Relaxed structures: R-3c LaAlO3(10-14) on Pnma LaGaO3(001)

1 cell of LaAlO3(10-14) on 1 of LaGaO3(001), with [1-210] along [100]; the film is strained by +2.8% and +2.6% in the plane and −1.1% along its normal. The learned potential PET-MAD placed the film on the substrate, for up to three pairs of terminations. DFT then relaxed up to 6 Å on each side of the interface, with the rest of the substrate held and the rest of the film rigid, and the same atoms of each slab alone.

The interface (14 Al, 14 Ga, 28 La and 84 O atoms), relaxed in r2SCAN+rVV10:
140
Lattice="5.4908 0 0 0 7.7711 0 0 0 50.4" pbc="T T F"
O 4.547 0.043 6.694
O 4.545 3.844 6.694
O 2.488 5.83 7.303
La 0.047 1.947 7.614
La 5.476 5.832 7.617
Ga 2.943 3.956 7.699
Ga 2.944 7.705 7.699
O 2.627 1.942 7.758
O 1.28 4.029 8.851
O 1.281 7.627 8.854
O 3.949 4.169 9.301
O 3.951 7.482 9.298
O 5.372 1.943 10.027
Ga 0.012 0.014 10.413
La 2.821 1.944 10.381
Ga 0.012 3.873 10.414
La 2.604 5.829 10.396
O 0.125 5.828 10.755
O 1.51 0.305 11.653
O 1.51 3.58 11.653
O 4.265 0.287 11.94
O 4.265 3.599 11.94
O 2.795 5.828 12.791
La 0.122 1.943 13.145
Ga 2.745 0 13.173
Ga 2.745 3.886 13.173
La 5.369 5.828 13.201
O 2.696 1.943 13.555
O 1.226 4.173 14.406
O 1.226 7.484 14.406
O 3.972 4.173 14.695
O 3.972 7.484 14.695
O 5.441 1.943 15.547
Ga 0 0 15.928
Ga 0 3.886 15.928
La 2.624 5.828 15.9
La 2.867 1.943 15.956
O 0.05 5.828 16.31
O 1.519 0.287 17.162
O 1.519 3.599 17.162
O 4.265 0.287 17.45
O 4.265 3.599 17.45
O 2.795 5.828 18.302
Ga 2.745 0 18.683
La 0.122 1.943 18.655
Ga 2.745 3.886 18.683
La 5.369 5.828 18.712
O 2.696 1.943 19.065
O 1.235 7.471 19.92
O 1.266 4.182 19.955
O 4.003 4.175 20.156
O 3.97 7.5 20.198
O 0.018 1.941 21.058
Ga 5.489 0 21.429
Ga 5.475 3.886 21.423
La 2.651 5.824 21.418
La 2.815 1.941 21.469
O 0.001 5.829 21.804
O 1.518 0.211 22.663
O 4.163 3.558 22.831
O 1.419 3.675 22.758
O 4.257 0.311 22.927
O 2.865 5.83 23.899
Ga 2.759 0.013 24.175
La 0.066 1.955 24.191
Ga 2.773 3.872 24.175
La 5.464 5.817 24.206
O 2.624 1.943 24.489
O 1.239 7.518 25.422
O 4.22 3.981 25.5
O 1.395 4.152 25.567
O 4.052 7.68 25.658
O 0.158 1.946 26.721
La 2.792 1.931 26.896
Al 0.022 3.913 26.874
La 2.771 5.823 26.863
Al 0.032 7.749 26.871
O 5.382 5.834 27.06
O 4.077 3.699 28.116
O 1.538 7.761 28.064
O 1.343 3.903 28.249
O 4.266 0.202 28.292
O 2.94 5.836 29.435
Al 2.787 0.023 29.509
La 0.054 1.954 29.505
Al 2.795 3.875 29.508
La 0.04 5.825 29.522
O 2.619 1.95 29.592
O 4.273 3.805 30.73
O 1.301 7.642 30.716
O 4.047 0.096 30.935
O 1.521 4.04 30.919
Al 0.045 0.014 32.148
O 0.217 1.956 32.147
La 2.784 1.957 32.148
Al 0.044 3.899 32.148
La 2.794 5.843 32.148
O 5.364 5.842 32.149
O 4.05 3.787 33.361
O 1.531 7.675 33.36
O 4.277 0.132 33.577
O 1.303 4.016 33.576
Al 2.79 0.021 34.787
La 0.049 1.965 34.787
O 2.618 1.964 34.788
Al 2.79 3.907 34.787
O 2.962 5.849 34.786
La 0.039 5.85 34.787
O 4.276 3.796 36
O 1.304 7.68 36
O 4.049 0.138 36.215
O 1.532 4.025 36.216
Al 0.045 0.029 37.427
O 0.217 1.971 37.426
La 2.784 1.972 37.427
Al 0.044 3.914 37.427
La 2.794 5.858 37.426
O 5.364 5.857 37.427
O 3.987 3.808 38.57
O 4.171 0.143 38.735
O 1.432 7.684 38.744
O 1.269 4.032 38.899
La 0.087 1.95 40.022
Al 2.806 0.035 40.071
O 2.603 1.98 40.061
Al 2.787 3.917 40.07
La 0.09 5.897 40.086
O 2.926 5.857 40.093
O 4.336 3.789 41.118
O 4.24 0.172 41.224
O 1.475 7.718 41.539
O 1.563 4.004 41.66
Al 5.368 0.072 42.62
Al 5.399 3.884 42.583
O 5.456 5.873 42.635
O 0.243 1.965 42.727
La 2.899 1.98 42.738
La 2.978 5.868 42.802
O 3.897 0.071 43.735
O 3.922 3.883 43.666

The strained slab of R-3c LaAlO3(10-14) alone (14 Al, 14 La and 42 O atoms), relaxed in r2SCAN+rVV10:
70
Lattice="5.4908 0 0 0 7.7711 0 0 0 32" pbc="T T F"
O 3.909 0.041 7.122
O 3.892 3.854 7.054
O 0.246 1.955 8.049
La 2.871 1.95 8.034
La 2.947 5.826 7.964
O 5.464 5.824 8.132
Al 5.385 0.039 8.194
Al 5.356 3.854 8.16
O 1.556 7.686 9.121
O 1.479 3.979 9.222
O 4.242 3.747 9.558
O 4.336 0.133 9.663
Al 2.783 0.006 10.71
O 2.596 1.944 10.711
Al 2.806 3.889 10.709
La 0.082 5.808 10.692
O 2.932 5.838 10.678
La 0.076 1.969 10.763
O 1.266 7.657 11.881
O 4.169 3.774 12.044
O 1.428 4.015 12.03
O 3.987 0.118 12.206
Al 0.041 0.011 13.36
O 0.213 1.953 13.359
La 2.781 1.954 13.36
Al 0.041 3.896 13.36
La 2.791 5.84 13.36
O 5.36 5.839 13.361
O 4.046 3.784 14.572
O 1.527 7.672 14.572
O 4.273 0.129 14.789
O 1.3 4.013 14.788
Al 2.786 0.018 15.999
La 0.045 1.962 15.999
O 2.615 1.961 16
Al 2.787 3.904 15.999
La 0.035 5.847 15.999
O 2.958 5.846 15.998
O 4.273 3.794 17.212
O 1.3 7.678 17.212
O 4.045 0.135 17.427
O 1.528 4.022 17.428
Al 0.041 0.026 18.639
O 0.213 1.968 18.638
La 2.781 1.969 18.639
Al 0.041 3.911 18.639
La 2.791 5.855 18.638
O 5.36 5.854 18.64
O 3.983 3.806 19.782
O 4.168 0.141 19.947
O 1.428 7.681 19.956
O 1.265 4.029 20.111
La 0.083 1.948 21.234
Al 2.802 0.032 21.284
O 2.6 1.977 21.273
Al 2.783 3.915 21.282
La 0.086 5.894 21.298
O 2.922 5.854 21.305
O 4.332 3.787 22.33
O 4.236 0.169 22.436
O 1.471 7.716 22.751
O 1.559 4.001 22.872
Al 5.364 0.069 23.832
Al 5.395 3.881 23.795
O 5.452 5.871 23.847
O 0.239 1.962 23.939
La 2.895 1.978 23.95
La 2.974 5.866 24.014
O 3.893 0.068 24.947
O 3.918 3.88 24.878

The interface (14 Al, 14 Ga, 28 La and 84 O atoms), relaxed in r2SCAN+rVV10:
140
Lattice="5.4908 0 0 0 7.7711 0 0 0 50.4" pbc="T T F"
O 4.547 0.043 6.724
O 4.545 3.844 6.724
O 2.488 5.83 7.334
La 0.047 1.947 7.644
La 5.476 5.832 7.647
Ga 2.943 3.956 7.729
Ga 2.944 7.705 7.73
O 2.627 1.942 7.789
O 1.28 4.029 8.881
O 1.281 7.627 8.885
O 3.949 4.169 9.331
O 3.951 7.482 9.329
O 5.372 1.943 10.057
Ga 0.012 0.014 10.444
La 2.821 1.944 10.412
Ga 0.012 3.873 10.444
La 2.604 5.829 10.427
O 0.125 5.828 10.785
O 1.51 0.305 11.684
O 1.51 3.58 11.683
O 4.265 0.287 11.97
O 4.265 3.599 11.97
O 2.795 5.828 12.822
Ga 2.745 0 13.204
La 0.122 1.943 13.175
Ga 2.745 3.886 13.204
La 5.369 5.828 13.232
O 2.696 1.943 13.585
O 1.226 4.173 14.437
O 1.226 7.484 14.437
O 3.972 4.173 14.725
O 3.972 7.484 14.725
O 5.441 1.943 15.577
La 2.624 5.828 15.93
Ga 0 0 15.959
La 2.867 1.943 15.987
Ga 0 3.886 15.959
O 0.05 5.828 16.34
O 1.519 0.287 17.192
O 1.519 3.599 17.192
O 4.265 0.287 17.481
O 4.265 3.599 17.481
O 2.795 5.828 18.332
Ga 2.745 0 18.714
La 0.122 1.943 18.686
Ga 2.745 3.886 18.714
La 5.369 5.828 18.742
O 2.696 1.943 19.096
O 1.232 4.157 19.947
O 1.274 7.505 19.993
O 3.971 4.185 20.226
O 4.011 7.451 20.174
O 5.404 1.944 21.097
La 2.812 1.933 21.497
Ga 5.484 3.887 21.457
La 2.646 5.831 21.457
Ga 5.469 7.764 21.454
O 0.086 5.827 21.828
O 1.494 3.58 22.697
O 4.125 0.205 22.848
O 1.386 0.312 22.799
O 4.243 3.695 22.964
O 2.603 5.827 23.939
Ga 2.733 0.008 24.206
La 0.006 1.924 24.208
Ga 2.719 3.871 24.208
La 5.438 5.808 24.241
O 2.838 1.944 24.509
O 1.164 3.948 25.437
O 4.162 7.497 25.529
O 1.345 7.706 25.608
O 3.992 4.159 25.686
O 5.298 1.943 26.755
La 2.713 1.927 26.916
Al 5.444 3.907 26.899
La 2.678 5.842 26.905
Al 5.436 7.746 26.901
O 0.123 5.828 27.075
O 1.442 3.697 28.098
O 3.972 7.747 28.132
O 1.246 0.198 28.284
O 4.179 3.908 28.323
Al 2.696 0.022 29.541
La 5.432 1.945 29.53
Al 2.689 3.872 29.534
O 2.532 5.832 29.469
O 2.861 1.949 29.617
La 5.429 5.823 29.553
O 1.19 3.799 30.738
O 4.166 7.639 30.759
O 1.417 0.099 30.95
O 3.941 4.038 30.965
Al 5.432 0.012 32.176
La 2.692 1.955 32.176
O 5.26 1.954 32.175
Al 5.432 3.897 32.176
O 0.113 5.84 32.177
La 2.682 5.841 32.176
O 1.427 3.785 33.389
O 3.946 7.672 33.389
O 1.2 0.13 33.605
O 4.173 4.013 33.604
Al 2.687 0.019 34.816
O 2.858 1.962 34.816
La 5.428 1.962 34.815
Al 2.686 3.905 34.816
O 2.515 5.847 34.815
La 5.438 5.848 34.816
O 1.2 3.794 36.028
O 4.172 7.678 36.028
O 1.428 0.135 36.244
O 3.945 4.022 36.244
Al 5.432 0.027 37.455
La 2.692 1.97 37.455
O 5.26 1.968 37.454
Al 5.432 3.912 37.455
O 0.113 5.854 37.456
La 2.682 5.855 37.455
O 1.495 3.822 38.594
O 3.878 7.711 38.593
O 1.159 0.118 38.94
O 4.215 4.002 38.94
Al 2.687 0.032 40.095
O 2.799 1.979 40.116
La 5.418 1.978 40.084
Al 2.687 3.917 40.096
O 2.575 5.863 40.113
La 5.448 5.864 40.084
O 1.142 3.86 41.126
O 4.231 7.744 41.123
O 1.449 0.1 41.709
O 3.926 3.986 41.715
Al 5.213 0.031 42.633
Al 0.162 3.917 42.635
O 5.349 1.988 42.706
O 0.027 5.875 42.708
La 2.716 1.993 42.799
La 2.66 5.881 42.798
O 3.736 0.007 43.7
O 1.636 3.892 43.705

The strained slab of R-3c LaAlO3(10-14) alone (14 Al, 14 La and 42 O atoms), relaxed in r2SCAN+rVV10:
70
Lattice="5.4908 0 0 0 7.7711 0 0 0 32" pbc="T T F"
O 1.636 0.014 7.11
O 3.744 3.9 7.11
La 2.708 1.928 8.002
La 2.673 5.813 8.002
O 5.374 1.93 8.101
O 0.006 5.816 8.101
Al 5.213 3.884 8.175
Al 0.167 7.77 8.175
O 1.455 3.83 9.091
O 3.925 7.716 9.091
O 1.139 0.047 9.686
O 4.241 3.932 9.686
Al 2.688 0 10.714
O 2.792 1.941 10.686
La 5.423 1.935 10.726
Al 2.692 3.886 10.713
O 2.588 5.826 10.686
La 5.447 5.821 10.725
O 1.159 3.804 11.864
O 4.221 7.689 11.864
O 1.498 0.093 12.215
O 3.882 3.979 12.214
Al 5.435 0.008 13.36
O 5.263 1.95 13.359
La 2.696 1.951 13.36
Al 5.436 3.893 13.36
O 0.116 5.836 13.361
La 2.686 5.837 13.36
O 1.43 3.781 14.573
O 3.949 7.668 14.572
O 1.203 0.126 14.789
O 4.177 4.01 14.788
Al 2.69 0.015 16
O 2.862 1.957 16
La 5.431 1.958 15.999
Al 2.69 3.901 16
O 2.518 5.843 15.998
La 5.441 5.844 15.999
O 1.204 3.79 17.212
O 4.176 7.674 17.212
O 1.431 0.131 17.428
O 3.949 4.018 17.428
Al 5.435 0.023 18.639
La 2.696 1.966 18.639
O 5.263 1.964 18.638
Al 5.436 3.908 18.639
O 0.116 5.851 18.64
La 2.686 5.851 18.639
O 1.498 3.818 19.778
O 3.881 7.707 19.777
O 1.163 0.114 20.124
O 4.218 3.998 20.124
Al 2.69 0.028 21.278
O 2.803 1.975 21.3
La 5.421 1.974 21.268
Al 2.69 3.913 21.28
O 2.579 5.859 21.297
La 5.451 5.861 21.268
O 1.145 3.856 22.31
O 4.235 7.74 22.307
O 1.452 0.096 22.893
O 3.929 3.982 22.899
Al 5.216 0.027 23.817
Al 0.166 3.913 23.819
O 5.352 1.984 23.89
O 0.03 5.872 23.892
La 2.72 1.989 23.983
La 2.664 5.877 23.982
O 3.74 0.003 24.884
O 1.639 3.888 24.889

The interface (14 Al, 14 Ga, 28 La and 84 O atoms), relaxed in r2SCAN+rVV10:
140
Lattice="5.4908 0 0 0 7.7711 0 0 0 50.4" pbc="T T F"
O 4.547 0.043 6.705
O 4.545 3.844 6.705
O 2.488 5.83 7.315
La 0.047 1.947 7.625
La 5.476 5.832 7.628
Ga 2.943 3.956 7.71
Ga 2.944 7.705 7.711
O 2.627 1.942 7.77
O 1.28 4.029 8.862
O 1.281 7.627 8.866
O 3.949 4.169 9.312
O 3.951 7.482 9.31
O 5.372 1.943 10.038
Ga 0.012 0.014 10.424
La 2.821 1.944 10.393
Ga 0.012 3.873 10.425
La 2.604 5.829 10.408
O 0.125 5.828 10.766
O 1.51 0.305 11.665
O 1.51 3.58 11.664
O 4.265 0.287 11.951
O 4.265 3.599 11.951
O 2.795 5.828 12.803
Ga 2.745 0 13.184
La 0.122 1.943 13.156
Ga 2.745 3.886 13.184
La 5.369 5.828 13.213
O 2.696 1.943 13.566
O 1.226 4.173 14.418
O 1.226 7.484 14.418
O 3.972 4.173 14.706
O 3.972 7.484 14.706
O 5.441 1.943 15.558
Ga 0 0 15.94
Ga 0 3.886 15.94
La 2.624 5.828 15.911
La 2.867 1.943 15.968
O 0.05 5.828 16.321
O 1.519 0.287 17.173
O 1.519 3.599 17.173
O 4.265 0.287 17.461
O 4.265 3.599 17.461
O 2.795 5.828 18.313
Ga 2.745 0 18.695
La 0.122 1.943 18.666
Ga 2.745 3.886 18.695
La 5.369 5.828 18.723
O 2.696 1.943 19.076
O 1.235 7.472 19.93
O 1.264 4.18 19.963
O 4.001 4.175 20.17
O 3.971 7.498 20.21
O 0.012 1.941 21.068
Ga 5.49 -0.001 21.44
Ga 5.477 3.885 21.435
La 2.651 5.824 21.429
La 2.82 1.942 21.481
O 0.007 5.829 21.816
O 1.518 0.218 22.675
O 4.17 3.56 22.849
O 1.426 3.666 22.763
O 4.258 0.307 22.939
O 2.857 5.829 23.904
Ga 2.759 0.011 24.186
La 0.069 1.953 24.202
Ga 2.773 3.872 24.186
La 5.461 5.817 24.218
O 2.634 1.942 24.505
O 1.239 7.519 25.434
O 4.211 3.993 25.519
O 1.387 4.149 25.572
O 4.052 7.666 25.67
O 0.15 1.944 26.725
La 2.793 1.929 26.91
Al 0.021 3.911 26.885
La 2.768 5.82 26.876
Al 0.032 7.747 26.883
O 5.391 5.833 27.078
O 4.082 3.696 28.133
O 1.538 7.768 28.077
O 4.266 0.201 28.303
O 1.348 3.892 28.257
O 2.937 5.834 29.444
Al 2.788 0.022 29.521
La 0.055 1.951 29.518
Al 2.796 3.871 29.521
La 0.04 5.821 29.535
O 2.622 1.948 29.608
O 4.271 3.804 30.745
O 1.301 7.64 30.728
O 4.048 0.091 30.947
O 1.519 4.037 30.929
Al 0.045 0.011 32.161
O 0.217 1.953 32.162
La 2.786 1.954 32.16
Al 0.045 3.897 32.161
La 2.796 5.84 32.161
O 5.364 5.838 32.16
O 4.049 3.786 33.373
O 1.531 7.67 33.373
O 4.277 0.127 33.589
O 1.304 4.014 33.589
Al 2.79 0.018 34.8
La 0.051 1.962 34.8
O 2.618 1.96 34.799
Al 2.791 3.904 34.8
La 0.041 5.847 34.8
O 2.962 5.846 34.801
O 4.276 3.792 36.013
O 1.304 7.679 36.013
O 4.049 0.136 36.229
O 1.532 4.02 36.228
Al 0.045 0.025 37.44
O 0.217 1.968 37.44
La 2.786 1.969 37.439
Al 0.045 3.912 37.44
La 2.796 5.855 37.44
O 5.364 5.853 37.439
O 4.119 0.146 38.706
O 1.464 4.035 38.705
O 4.192 3.789 38.803
O 1.391 7.673 38.8
Al 2.818 0.023 40.082
La 0.039 1.981 40.078
O 2.627 1.96 40.097
Al 2.762 3.908 40.083
O 2.956 5.844 40.1
La 0.051 5.867 40.078
O 4.298 0.121 41.179
O 1.281 4.003 41.181
O 1.511 7.68 41.644
O 4.069 3.793 41.652
Al 5.3 0.021 42.654
O 0.168 1.936 42.731
Al 0.28 3.907 42.656
O 5.416 5.827 42.73
La 2.756 1.929 42.784
La 2.823 5.818 42.783
O 3.814 0.051 43.721
O 1.762 3.938 43.724

The strained slab of R-3c LaAlO3(10-14) alone (14 Al, 14 La and 42 O atoms), relaxed in r2SCAN+rVV10:
70
Lattice="5.4908 0 0 0 7.7711 0 0 0 32" pbc="T T F"
O 3.819 3.871 7.076
O 1.757 7.756 7.076
La 2.763 1.98 8
La 2.813 5.866 8
Al 0.28 0.011 8.139
O 0.142 1.973 8.065
Al 5.296 3.896 8.139
O 5.433 5.859 8.067
O 4.059 0.106 9.134
O 1.516 3.99 9.135
O 4.304 3.811 9.616
O 1.271 7.698 9.616
Al 2.756 0.01 10.711
La 0.043 1.949 10.719
O 2.633 1.958 10.687
Al 2.819 3.895 10.711
La 0.042 5.835 10.718
O 2.942 5.843 10.687
O 4.194 0.124 11.982
O 1.382 4.009 11.982
O 4.115 3.767 12.088
O 1.461 7.653 12.088
Al 0.042 0.008 13.359
O 0.214 1.95 13.36
La 2.783 1.951 13.359
Al 0.042 3.894 13.359
La 2.793 5.837 13.359
O 5.361 5.835 13.358
O 4.047 3.783 14.572
O 1.528 7.667 14.572
O 4.274 0.124 14.787
O 1.301 4.011 14.788
Al 2.787 0.015 15.999
La 0.048 1.959 15.999
O 2.616 1.957 15.998
Al 2.788 3.901 15.999
La 0.038 5.844 15.998
O 2.959 5.843 15.999
O 4.273 3.789 17.211
O 1.301 7.676 17.211
O 4.046 0.133 17.427
O 1.529 4.017 17.427
Al 0.042 0.022 18.638
O 0.214 1.965 18.639
La 2.783 1.966 18.638
Al 0.042 3.909 18.638
La 2.793 5.852 18.638
O 5.361 5.85 18.637
O 4.116 0.143 19.905
O 1.461 4.032 19.903
O 4.19 3.786 20.002
O 1.388 7.67 19.998
Al 2.815 0.02 21.281
La 0.036 1.978 21.277
O 2.624 1.957 21.296
Al 2.76 3.905 21.281
O 2.953 5.841 21.299
La 0.049 5.864 21.277
O 4.295 0.118 22.378
O 1.278 4 22.379
O 1.508 7.677 22.842
O 4.066 3.79 22.85
Al 5.297 0.018 23.853
O 0.165 1.933 23.929
Al 0.278 3.904 23.854
O 5.413 5.824 23.928
La 2.754 1.926 23.982
La 2.82 5.815 23.981
O 3.811 0.048 24.92
O 1.759 3.935 24.922
